Relaxed structures from a DFT study of the reaction Co* + BBr3(g) → [1 B in Co's place, with 1 Br adsorbed]* + CoBr2(g) at a top Co atom (originally bonded to 5 O) on bare CoO(100)

They can include metastable forms and reference structures, such as a clean host or a free molecule. Learned potentials proposed many of the starting structures, and made any amorphous part.

A slab (64 Co and 64 O atoms), relaxed in r2SCAN+rVV10 with the first 32 atoms held:
128
Lattice="11.9444 0 0 2.9861 11.9028 0 0 0 25" pbc="T T F"
Co 1.493 1.45 6.023
Co 4.479 1.45 6.024
Co 7.465 1.45 6.023
Co 10.451 1.45 6.024
O 2.986 2.96 6
O 5.972 2.96 6
O 8.958 2.96 6
O 11.944 2.96 6
Co 1.493 4.425 6.023
Co 4.479 4.425 6.024
Co 7.465 4.425 6.024
Co 10.452 4.425 6.024
O 2.986 5.935 6
O 5.972 5.935 6
O 8.958 5.935 6
O 11.944 5.935 6
Co 4.479 7.401 6.023
Co 7.465 7.401 6.024
Co 10.451 7.401 6.024
Co 13.438 7.401 6.024
O 2.986 8.911 6
O 5.972 8.911 6
O 8.958 8.911 6
O 11.944 8.911 6
Co 4.479 10.377 6.023
Co 7.465 10.377 6.024
Co 10.451 10.377 6.023
Co 13.438 10.377 6.024
O 2.986 11.887 6
O 5.972 11.887 6
O 8.958 11.887 6
O 11.944 11.887 6
Co 2.986 0.023 8.099
Co 5.973 0.022 8.099
Co 8.958 0.023 8.1
Co 11.945 0.023 8.099
O 1.493 1.515 8.119
O 4.48 1.515 8.119
O 7.465 1.515 8.119
O 10.451 1.515 8.119
Co 2.986 2.999 8.1
Co 5.972 2.999 8.1
Co 8.958 2.999 8.099
Co 11.944 2.999 8.099
O 1.493 4.489 8.119
O 4.479 4.488 8.119
O 7.466 4.488 8.119
O 10.451 4.489 8.119
Co 2.986 5.975 8.099
Co 5.972 5.975 8.099
Co 8.958 5.975 8.1
Co 11.944 5.974 8.099
O 4.479 7.465 8.119
O 7.465 7.466 8.119
O 10.451 7.465 8.119
O 13.437 7.465 8.119
Co 5.972 8.95 8.1
Co 8.958 8.95 8.1
Co 2.986 8.95 8.1
Co 11.945 8.95 8.1
O 4.479 10.441 8.118
O 7.466 10.442 8.119
O 10.451 10.442 8.119
O 13.437 10.442 8.118
O 2.987 0.028 10.208
O 5.972 0.028 10.208
O 8.957 0.028 10.208
O 11.945 0.028 10.208
Co 1.493 1.518 10.227
Co 4.479 1.519 10.226
Co 7.465 1.519 10.227
Co 10.451 1.519 10.226
O 2.986 3.003 10.208
O 5.972 3.003 10.208
O 8.958 3.003 10.209
O 11.945 3.003 10.208
Co 1.493 4.495 10.227
Co 4.479 4.494 10.227
Co 7.465 4.495 10.227
Co 10.451 4.494 10.228
O 2.987 5.978 10.208
O 5.971 5.978 10.208
O 8.959 5.979 10.208
O 11.944 5.978 10.208
Co 4.479 7.47 10.227
Co 7.465 7.47 10.227
Co 10.452 7.471 10.226
Co 13.437 7.47 10.227
O 2.987 8.954 10.208
O 5.972 8.954 10.208
O 8.959 8.956 10.208
O 11.945 8.955 10.208
Co 4.479 10.446 10.226
Co 7.466 10.445 10.227
Co 10.452 10.446 10.228
Co 13.437 10.446 10.227
Co 2.986 0.092 12.302
Co 5.971 0.092 12.302
Co 8.958 0.093 12.303
Co 11.943 0.092 12.302
O 1.493 1.558 12.327
O 4.479 1.558 12.326
O 7.465 1.558 12.328
O 10.451 1.558 12.327
Co 2.985 3.068 12.303
Co 5.972 3.068 12.303
Co 8.957 3.068 12.304
Co 11.944 3.068 12.302
O 1.493 4.533 12.327
O 4.478 4.533 12.327
O 7.464 4.534 12.327
O 10.451 4.533 12.327
Co 2.986 6.044 12.303
Co 5.972 6.044 12.303
Co 8.959 6.044 12.302
Co 11.944 6.044 12.302
O 4.48 7.509 12.328
O 7.466 7.51 12.326
O 10.452 7.509 12.326
O 13.438 7.509 12.326
Co 2.986 9.02 12.301
Co 5.972 9.019 12.302
Co 8.958 9.019 12.303
Co 11.944 9.019 12.303
O 4.48 10.485 12.326
O 7.465 10.485 12.327
O 10.451 10.485 12.327
O 13.437 10.485 12.327

A slab (1 B, 1 Br, 63 Co and 64 O atoms, net moment 3 μB), relaxed in r2SCAN+rVV10 with the first 32 atoms held:
129
Lattice="11.9444 0 0 2.9861 11.9028 0 0 0 25" pbc="T T F"
Co 1.493 1.45 6.023
Co 4.479 1.45 6.024
Co 7.465 1.45 6.023
Co 10.451 1.45 6.024
O 2.986 2.96 6
O 5.972 2.96 6
O 8.958 2.96 6
O 11.944 2.96 6
Co 1.493 4.425 6.023
Co 4.479 4.425 6.024
Co 7.465 4.425 6.024
Co 10.452 4.425 6.024
O 2.986 5.935 6
O 5.972 5.935 6
O 8.958 5.935 6
O 11.944 5.935 6
Co 4.479 7.401 6.023
Co 7.465 7.401 6.024
Co 10.451 7.401 6.024
Co 13.438 7.401 6.024
O 2.986 8.911 6
O 5.972 8.911 6
O 8.958 8.911 6
O 11.944 8.911 6
Co 4.479 10.377 6.023
Co 7.465 10.377 6.024
Co 10.451 10.377 6.023
Co 13.438 10.377 6.024
O 2.986 11.887 6
O 5.972 11.887 6
O 8.958 11.887 6
O 11.944 11.887 6
Co 0.009 0.027 8.106
Co 2.994 0.031 8.103
Co 5.975 0.024 8.092
Co 8.964 0.016 8.1
O 1.496 1.528 8.129
O 4.476 1.525 8.122
O 7.465 1.504 8.105
O 10.457 1.505 8.119
Co 2.991 3.006 8.115
Co 5.965 3.005 8.102
Co 8.951 2.988 8.096
Co 11.943 2.989 8.11
O 1.513 4.505 8.116
O 7.454 4.488 8.117
O 10.453 4.469 8.108
Co 2.977 5.992 8.095
Co 5.96 5.976 8.117
Co 8.953 5.971 8.093
Co 11.942 5.976 8.077
O 7.452 7.463 8.115
O 10.449 7.462 8.114
O 13.462 7.477 8.096
Co 5.976 8.946 8.103
Co 8.965 8.937 8.107
Co 3.006 8.97 8.094
Co 11.939 8.955 8.084
O 7.48 10.442 8.114
O 10.455 10.438 8.107
O 13.449 10.44 8.121
O 4.497 10.451 8.117
O 4.441 4.525 8.164
O 4.443 7.442 8.17
O 12.003 5.993 10.126
O 0.012 0.031 10.219
O 5.982 0.012 10.196
O 2.988 0.057 10.207
Co 4.477 1.525 10.233
Co 7.465 1.492 10.214
Co 10.448 1.503 10.233
O 5.975 2.974 10.181
O 8.942 2.956 10.188
O 2.976 3.069 10.235
Co 1.428 4.45 10.205
Co 7.461 4.48 10.225
Co 10.459 4.484 10.183
O 5.969 5.991 10.221
O 8.965 5.967 10.175
Co 7.486 7.459 10.24
Co 13.419 7.535 10.158
O 9.019 8.915 10.213
O 3.01 8.959 10.191
O 6.03 8.988 10.182
O 11.952 8.955 10.181
Co 10.451 10.435 10.211
Co 13.46 10.437 10.238
Co 4.509 10.461 10.228
Co 7.494 10.451 10.216
O 11.949 11.898 10.209
Co 1.491 1.544 10.259
O 11.928 2.993 10.258
Co 4.517 4.493 10.321
Co 10.504 7.406 10.262
Co 4.527 7.499 10.313
O 2.994 6.042 10.603
B 2.233 6.122 11.807
O 10.314 4.437 12.181
O 1.667 4.944 12.24
Co 11.908 8.968 12.243
Co 8.941 0 12.309
Co 11.94 0.039 12.307
Co 2.966 0.145 12.311
Co 5.958 0.067 12.306
O 10.417 1.418 12.331
O 4.469 1.507 12.309
O 7.462 1.513 12.335
O 1.51 1.689 12.341
Co 6.023 3 12.331
Co 8.89 3.011 12.283
Co 3.047 3.153 12.323
O 7.456 4.533 12.295
Co 8.915 6.003 12.279
O 13.757 7.353 12.257
O 7.587 7.501 12.327
O 4.72 7.676 12.345
Co 3.162 8.965 12.307
Co 8.972 8.988 12.293
Co 6.083 9.067 12.321
O 13.437 10.328 12.314
O 10.436 10.442 12.328
O 7.49 10.489 12.31
O 4.489 10.581 12.333
O 4.629 4.379 12.369
Co 5.843 6.006 12.354
O 10.624 7.39 12.357
Co 11.814 2.89 12.534
Co 11.71 5.715 12.752
Br 11.948 4.118 14.721

A slab (1 B, 1 Br, 63 Co and 64 O atoms, net moment 3 μB), relaxed in r2SCAN+rVV10 with the first 32 atoms held:
129
Lattice="11.9444 0 0 2.9861 11.9028 0 0 0 25" pbc="T T F"
Co 1.493 1.45 6.023
Co 4.479 1.45 6.024
Co 7.465 1.45 6.023
Co 10.451 1.45 6.024
O 2.986 2.96 6
O 5.972 2.96 6
O 8.958 2.96 6
O 11.944 2.96 6
Co 1.493 4.425 6.023
Co 4.479 4.425 6.024
Co 7.465 4.425 6.024
Co 10.452 4.425 6.024
O 2.986 5.935 6
O 5.972 5.935 6
O 8.958 5.935 6
O 11.944 5.935 6
Co 4.479 7.401 6.023
Co 7.465 7.401 6.024
Co 10.451 7.401 6.024
Co 13.438 7.401 6.024
O 2.986 8.911 6
O 5.972 8.911 6
O 8.958 8.911 6
O 11.944 8.911 6
Co 4.479 10.377 6.023
Co 7.465 10.377 6.024
Co 10.451 10.377 6.023
Co 13.438 10.377 6.024
O 2.986 11.887 6
O 5.972 11.887 6
O 8.958 11.887 6
O 11.944 11.887 6
Co 2.973 0.018 8.095
Co 5.975 0.023 8.096
Co 8.954 0.024 8.103
Co 11.939 0.024 8.106
O 1.476 1.507 8.109
O 4.496 1.516 8.106
O 7.47 1.525 8.121
O 10.445 1.525 8.119
Co 2.976 2.988 8.068
Co 5.982 2.994 8.106
Co 8.958 3.007 8.109
Co 11.942 2.994 8.097
O 1.491 4.517 8.111
O 4.472 4.525 8.095
O 7.461 4.486 8.131
O 10.459 4.489 8.133
Co 2.975 5.984 8.079
Co 5.981 5.996 8.09
Co 8.963 5.97 8.104
Co 11.958 5.979 8.116
O 7.476 7.47 8.104
O 10.473 7.454 8.124
Co 5.961 8.947 8.101
Co 11.958 8.944 8.11
Co 2.976 8.95 8.116
Co 8.964 8.955 8.092
O 4.461 10.433 8.117
O 10.452 10.444 8.104
O 13.434 10.445 8.124
O 7.46 10.451 8.101
O 4.436 7.437 8.167
O 13.476 7.434 8.176
O 2.98 3.026 10.085
Co 4.567 4.438 10.125
O 2.946 0.029 10.19
O 5.967 0.035 10.196
O 8.937 0.048 10.212
O 11.933 0.07 10.215
Co 4.439 1.538 10.193
Co 7.451 1.529 10.243
Co 10.426 1.509 10.223
O 8.973 3.027 10.237
O 11.955 3.004 10.225
Co 1.494 4.431 10.24
Co 10.481 4.519 10.245
O 5.987 6.009 10.174
O 8.984 5.971 10.204
O 12.036 5.953 10.243
Co 7.478 7.488 10.209
Co 10.452 7.486 10.222
O 2.959 8.943 10.223
O 5.991 8.99 10.164
O 8.952 8.967 10.183
O 11.909 8.986 10.185
Co 4.447 10.441 10.233
Co 13.429 10.448 10.241
Co 7.463 10.46 10.203
Co 10.433 10.457 10.217
Co 1.515 1.541 10.254
O 5.987 2.997 10.254
Co 7.454 4.503 10.256
Co 4.486 7.484 10.305
Co 13.455 7.48 10.349
O 2.999 5.914 10.643
B 3.163 5.155 11.839
O 4.404 1.467 12.208
O 4.461 4.817 12.176
Co 2.932 0.041 12.286
Co 5.934 0.084 12.301
Co 8.907 0.081 12.33
Co 11.897 0.067 12.347
Co 8.899 3.033 12.298
Co 11.811 2.953 12.277
O 2.068 4.502 12.347
O 7.449 4.515 12.33
O 10.601 4.559 12.343
Co 8.928 6.024 12.301
Co 5.961 6.185 12.296
Co 11.908 6.165 12.3
O 7.49 7.503 12.296
O 10.356 7.505 12.299
O 4.59 7.723 12.308
Co 8.933 9.011 12.299
Co 5.973 9.102 12.297
Co 11.89 9.094 12.314
O 4.434 10.549 12.313
O 7.461 10.477 12.305
O 10.418 10.497 12.333
O 13.435 10.517 12.31
O 7.41 1.545 12.363
O 10.355 1.55 12.367
O 1.393 1.595 12.424
O 13.232 7.649 12.353
Co 2.952 8.899 12.364
Co 5.944 3.02 12.522
Co 2.997 2.746 12.886
Br 4.633 3.048 14.746

A slab (1 B, 1 Br, 63 Co and 64 O atoms, net moment 3 μB), relaxed in r2SCAN+rVV10 with the first 32 atoms held:
129
Lattice="11.9444 0 0 2.9861 11.9028 0 0 0 25" pbc="T T F"
Co 1.493 1.45 6.023
Co 4.479 1.45 6.024
Co 7.465 1.45 6.023
Co 10.451 1.45 6.024
O 2.986 2.96 6
O 5.972 2.96 6
O 8.958 2.96 6
O 11.944 2.96 6
Co 1.493 4.425 6.023
Co 4.479 4.425 6.024
Co 7.465 4.425 6.024
Co 10.452 4.425 6.024
O 2.986 5.935 6
O 5.972 5.935 6
O 8.958 5.935 6
O 11.944 5.935 6
Co 4.479 7.401 6.023
Co 7.465 7.401 6.024
Co 10.451 7.401 6.024
Co 13.438 7.401 6.024
O 2.986 8.911 6
O 5.972 8.911 6
O 8.958 8.911 6
O 11.944 8.911 6
Co 4.479 10.377 6.023
Co 7.465 10.377 6.024
Co 10.451 10.377 6.023
Co 13.438 10.377 6.024
O 2.986 11.887 6
O 5.972 11.887 6
O 8.958 11.887 6
O 11.944 11.887 6
Co 2.975 0.027 8.1
Co 5.975 0.027 8.086
Co 8.953 0.022 8.096
Co 11.942 0.03 8.103
O 1.493 1.524 8.127
O 4.461 1.53 8.117
O 7.47 1.508 8.106
O 10.451 1.515 8.114
Co 2.971 3.003 8.132
Co 5.979 2.992 8.092
Co 8.963 2.994 8.104
Co 11.951 3.004 8.114
O 4.453 4.522 8.125
O 7.469 4.485 8.114
O 10.462 4.489 8.128
Co 2.978 5.992 8.098
Co 5.98 5.971 8.093
Co 8.955 5.963 8.105
Co 11.954 5.967 8.125
O 10.452 7.449 8.123
O 4.465 7.464 8.096
O 7.463 7.466 8.106
Co 8.959 8.942 8.097
Co 11.939 8.939 8.099
Co 2.966 8.969 8.088
Co 5.979 8.966 8.076
O 4.472 10.437 8.116
O 7.466 10.449 8.105
O 10.443 10.432 8.102
O 13.424 10.444 8.113
O 1.53 4.516 8.173
O 13.465 7.442 8.164
Co 4.481 7.555 10.124
O 2.974 0.01 10.196
O 5.992 0.01 10.175
O 8.951 0.033 10.201
O 11.944 0.021 10.206
Co 4.488 1.521 10.205
Co 7.464 1.515 10.23
Co 10.449 1.505 10.229
O 5.994 2.988 10.17
O 8.955 2.996 10.21
O 11.934 2.969 10.205
Co 4.507 4.385 10.181
Co 7.425 4.456 10.245
Co 10.433 4.486 10.244
O 5.933 6.008 10.178
O 8.896 5.957 10.216
O 11.926 5.971 10.235
Co 10.428 7.447 10.243
Co 7.446 7.464 10.216
O 8.926 8.935 10.2
O 2.972 8.955 10.182
O 5.975 8.969 10.173
O 11.896 8.972 10.178
Co 10.439 10.441 10.206
Co 4.462 10.452 10.235
Co 7.477 10.461 10.198
Co 13.418 10.453 10.221
Co 1.506 1.518 10.264
O 2.986 3.038 10.287
Co 13.373 7.502 10.31
Co 1.455 4.46 10.361
O 2.916 6.048 10.578
B 3.707 6.092 11.749
O 4.515 1.47 12.201
O 4.297 4.926 12.156
O 4.215 7.301 12.201
Co 6.044 9.051 12.229
Co 0.024 0.048 12.313
Co 5.982 0.049 12.283
Co 3.01 0.064 12.296
Co 8.981 0.082 12.32
O 7.506 1.509 12.336
O 10.448 1.553 12.342
Co 11.861 2.997 12.339
Co 8.95 3.052 12.311
O 7.363 4.412 12.347
O 10.366 4.546 12.324
Co 6.131 5.949 12.323
Co 8.977 6.024 12.289
O 7.38 7.505 12.345
O 10.367 7.492 12.319
Co 2.837 8.955 12.292
Co 8.967 8.996 12.298
Co 11.859 9.048 12.322
O 4.478 10.323 12.317
O 7.495 10.473 12.313
O 10.443 10.481 12.314
O 13.444 10.541 12.316
O 1.522 1.445 12.351
O 1.311 4.353 12.409
Co 12.074 6.004 12.362
O 13.231 7.661 12.353
Co 2.93 3.092 12.54
Co 6.004 2.835 12.648
Br 4.518 3.19 14.623
